Relaxed structures: Fdd2 PtF4(100) on R-3c Fe2O3(01-12)

2 cells of PtF4(100) on 2 of Fe2O3(01-12), with [001] along [01-1-1]; the film is strained by +4.1% and −2.4% in the plane and −1.2% along its normal. The learned potential PET-MAD placed the film on the substrate, for up to three pairs of terminations. DFT then relaxed up to 6 Å on each side of the interface, with the rest of the substrate held and the rest of the film rigid, and the same atoms of each slab alone.

The interface (64 F, 48 Fe, 72 O and 16 Pt atoms), relaxed in r2SCAN+rVV10:
200
Lattice="0 5.3997 0 -9.9851 0 0 0 0 53.76" pbc="T T F"
O -8.234 1.476 7.033
O -3.241 1.476 7.033
O -9.237 4.176 7.032
O -4.245 4.176 7.032
Fe -9.814 0.567 7.453
Fe -4.822 0.567 7.453
Fe -7.658 3.267 7.454
Fe -2.665 3.267 7.454
O -5.958 2.062 8
O -0.965 2.062 8
O -6.521 4.761 7.999
O -1.529 4.761 7.999
Fe -7.444 0.875 8.806
Fe -2.452 0.875 8.806
Fe -5.035 3.574 8.805
Fe -0.042 3.574 8.805
O -9.198 0.126 9.245
O -4.205 0.126 9.245
O -8.273 2.824 9.245
O -3.28 2.824 9.245
O -6.717 1.038 10.589
O -1.725 1.038 10.589
O -5.762 3.739 10.589
O -0.77 3.739 10.589
Fe -9.982 0.26 10.963
Fe -4.989 0.26 10.963
Fe -7.491 2.961 10.964
Fe -2.499 2.961 10.964
O -9.023 1.763 11.688
O -4.03 1.763 11.688
O -8.451 4.463 11.688
O -3.458 4.463 11.688
Fe -7.489 0.539 12.461
Fe -2.496 0.539 12.461
Fe -4.992 3.239 12.461
Fe 0 3.239 12.461
O -6.722 2.472 12.812
O -1.729 2.472 12.812
O -5.76 5.172 12.812
O -0.767 5.172 12.812
O -8.256 0.662 14.22
O -3.263 0.662 14.22
O -9.218 3.362 14.22
O -4.225 3.362 14.22
Fe -7.489 2.595 14.571
Fe -2.496 2.595 14.571
Fe -4.992 5.295 14.571
Fe 0 5.295 14.571
O -5.955 1.371 15.344
O -0.962 1.371 15.344
O -6.527 4.071 15.344
O -1.534 4.071 15.344
Fe -7.489 0.147 16.117
Fe -2.496 0.147 16.117
Fe -4.992 2.847 16.117
Fe 0 2.847 16.117
O -8.256 2.08 16.468
O -3.263 2.08 16.468
O -9.218 4.78 16.468
O -4.225 4.78 16.468
O -6.722 0.27 17.877
O -1.729 0.27 17.877
O -5.76 2.97 17.877
O -0.767 2.97 17.877
Fe -7.489 2.203 18.227
Fe -2.496 2.203 18.227
Fe -4.992 4.903 18.227
Fe 0 4.903 18.227
O -9.023 0.98 19
O -4.03 0.98 19
O -8.451 3.679 19
O -3.458 3.679 19
Fe -4.992 2.455 19.773
Fe 0 2.455 19.773
Fe -7.489 5.155 19.773
Fe -2.496 5.155 19.773
O -6.722 1.689 20.124
O -1.729 1.689 20.124
O -5.76 4.389 20.124
O -0.767 4.389 20.124
O -9.218 2.578 21.533
O -4.225 2.578 21.533
O -8.256 5.278 21.533
O -3.263 5.278 21.533
Fe -7.489 1.812 21.884
Fe -2.496 1.812 21.884
Fe -4.992 4.511 21.884
Fe 0 4.511 21.884
O -5.974 0.58 22.663
O -0.956 0.59 22.666
O -6.531 3.287 22.666
O -1.518 3.283 22.66
Fe -5.006 2.059 23.442
Fe -2.488 4.757 23.446
Fe -0.028 2.08 23.451
Fe -7.457 4.773 23.456
O -8.293 1.313 23.802
O -3.26 1.29 23.764
O -9.178 4.009 23.803
O -4.234 3.988 23.774
O -5.859 2.074 25.14
O -1.617 4.79 25.133
O -0.721 2.232 25.26
O -6.793 4.907 25.282
Fe -2.507 1.502 25.518
Fe -5.011 4.179 25.535
Fe -7.638 1.407 25.578
Fe -9.812 4.157 25.585
O -4.031 0.223 26.239
O -3.408 2.968 26.276
O -9.02 0.266 26.452
O -8.503 2.909 26.512
Fe -5.04 1.72 26.928
Fe -2.388 4.472 26.938
O -1.843 0.829 27.203
Fe -0.178 1.737 27.19
O -5.666 3.484 27.217
Fe -7.313 4.322 27.345
O -6.44 0.641 27.843
O -0.901 3.584 27.842
F -4.265 1.769 28.768
F -8.558 4.703 28.903
F -0.354 0.951 29.021
F -7.158 2.776 28.996
Pt -0.345 4.496 29.639
Pt -5.957 1.456 29.685
F -2.224 4.271 30.387
F -4.843 5.351 30.512
F -9.896 2.773 30.642
F -7.592 1.21 30.766
F -2.486 1.378 30.78
F -7.483 4.071 31.032
F -5.285 2.475 31.143
F -9.871 5.364 31.254
Pt -3.293 0.025 31.796
Pt -8.352 2.701 31.96
F -4.142 1.142 33.035
F -1.61 2.583 33.047
F -4.216 3.964 32.971
F -1.772 5.285 33.039
F -9.185 1.246 33.089
F -6.62 5.319 33.112
F -6.822 2.539 33.167
F -9.101 3.921 33.169
Pt -0.823 1.307 34.174
Pt -5.816 4.007 34.174
F -7.468 1.196 35.298
F -2.448 1.204 35.301
F -9.965 2.539 35.324
F -4.94 2.557 35.312
F -7.441 3.904 35.301
F -2.475 3.896 35.298
F -4.973 5.239 35.324
F -9.933 5.257 35.312
Pt -3.319 2.658 36.444
Pt -8.312 5.358 36.444
F -6.579 2.545 37.549
F -1.586 5.245 37.549
F -9.072 1.205 37.622
F -4.212 1.231 37.594
F -1.719 2.583 37.589
F -9.204 3.931 37.594
F -4.08 3.905 37.622
F -6.711 5.283 37.589
Pt -5.816 1.307 38.735
Pt -0.823 4.007 38.735
F -7.441 1.204 39.862
F -2.475 1.196 39.859
F -4.973 2.539 39.885
F -9.933 2.557 39.873
F -7.468 3.896 39.859
F -2.448 3.904 39.862
F -9.965 5.239 39.885
F -4.94 5.257 39.873
Pt -8.312 2.658 41.005
Pt -3.319 5.358 41.005
F -6.627 2.662 42.036
F -1.634 5.362 42.036
F -4.083 1.283 42.089
F -9.075 3.982 42.089
F -9.133 1.37 42.438
F -4.141 4.07 42.438
F -6.618 0.017 42.739
F -1.626 2.717 42.739
Pt -0.868 1.147 43.457
Pt -5.861 3.846 43.457
F -5.15 2.093 44.083
F -0.158 4.793 44.083
F -2.537 0.579 44.337
F -7.53 3.279 44.337
F -0.171 2.117 45.023
F -5.163 4.817 45.023
Pt -4.122 1.165 45.519
Pt -9.115 3.865 45.519
F -8.181 0.045 45.914
F -3.188 2.744 45.914
F -5.584 1.592 46.606
F -0.591 4.292 46.606
F -3.296 0.181 46.856
F -8.289 2.881 46.856

The strained slab of Fdd2 PtF4(100) alone (64 F and 16 Pt atoms), relaxed in r2SCAN+rVV10:
80
Lattice="0 5.3997 0 -9.9851 0 0 0 0 32" pbc="T T F"
F -0.715 1.475 6.806
F -5.691 4.188 6.814
F -8.086 0.119 7.053
F -3.11 2.794 7.051
F -0.713 4.029 7.649
F -5.687 1.335 7.678
Pt -1.615 2.465 8.106
Pt -6.6 5.171 8.114
F -2.609 0.683 8.613
F -7.604 3.389 8.608
F -0.033 1.894 9.281
F -5.027 4.587 9.293
F -7.674 0.716 9.546
F -2.68 3.414 9.543
Pt -8.36 2.469 10.164
Pt -3.366 5.164 10.168
F -4.118 1.345 10.897
F -9.115 4.05 10.887
F -6.644 2.687 11.209
F -1.649 5.385 11.209
F -1.583 2.601 11.488
F -6.576 5.303 11.491
F -9.099 1.296 11.596
F -4.105 3.991 11.599
Pt -0.825 1.283 12.567
Pt -5.818 3.983 12.567
F -7.47 1.172 13.692
F -2.45 1.18 13.695
F -9.967 2.515 13.718
F -4.942 2.533 13.706
F -7.443 3.88 13.695
F -2.478 3.872 13.692
F -9.935 5.233 13.706
F -4.975 5.215 13.718
Pt -3.321 2.634 14.837
Pt -8.314 5.334 14.837
F -6.581 2.521 15.943
F -1.588 5.221 15.943
F -9.074 1.181 16.016
F -4.214 1.207 15.988
F -1.721 2.559 15.983
F -9.206 3.907 15.988
F -4.082 3.881 16.016
F -6.713 5.259 15.983
Pt -5.818 1.283 17.128
Pt -0.825 3.983 17.128
F -7.443 1.18 18.256
F -2.478 1.172 18.253
F -9.935 2.533 18.267
F -4.975 2.515 18.279
F -7.47 3.872 18.253
F -2.45 3.88 18.256
F -9.967 5.215 18.279
F -4.942 5.233 18.267
Pt -8.314 2.634 19.398
Pt -3.321 5.334 19.398
F -6.629 2.638 20.43
F -1.636 5.338 20.43
F -4.085 1.259 20.483
F -9.078 3.958 20.483
F -9.135 1.346 20.831
F -4.143 4.046 20.831
F -1.628 2.693 21.133
F -6.62 5.393 21.133
Pt -0.87 1.123 21.851
Pt -5.863 3.822 21.851
F -5.152 2.069 22.477
F -0.16 4.769 22.477
F -2.539 0.555 22.731
F -7.532 3.255 22.731
F -0.173 2.093 23.417
F -5.166 4.793 23.417
Pt -4.124 1.141 23.913
Pt -9.117 3.841 23.913
F -8.183 0.021 24.307
F -3.191 2.72 24.307
F -5.586 1.568 25
F -0.593 4.268 25
F -3.298 0.157 25.25
F -8.291 2.857 25.25
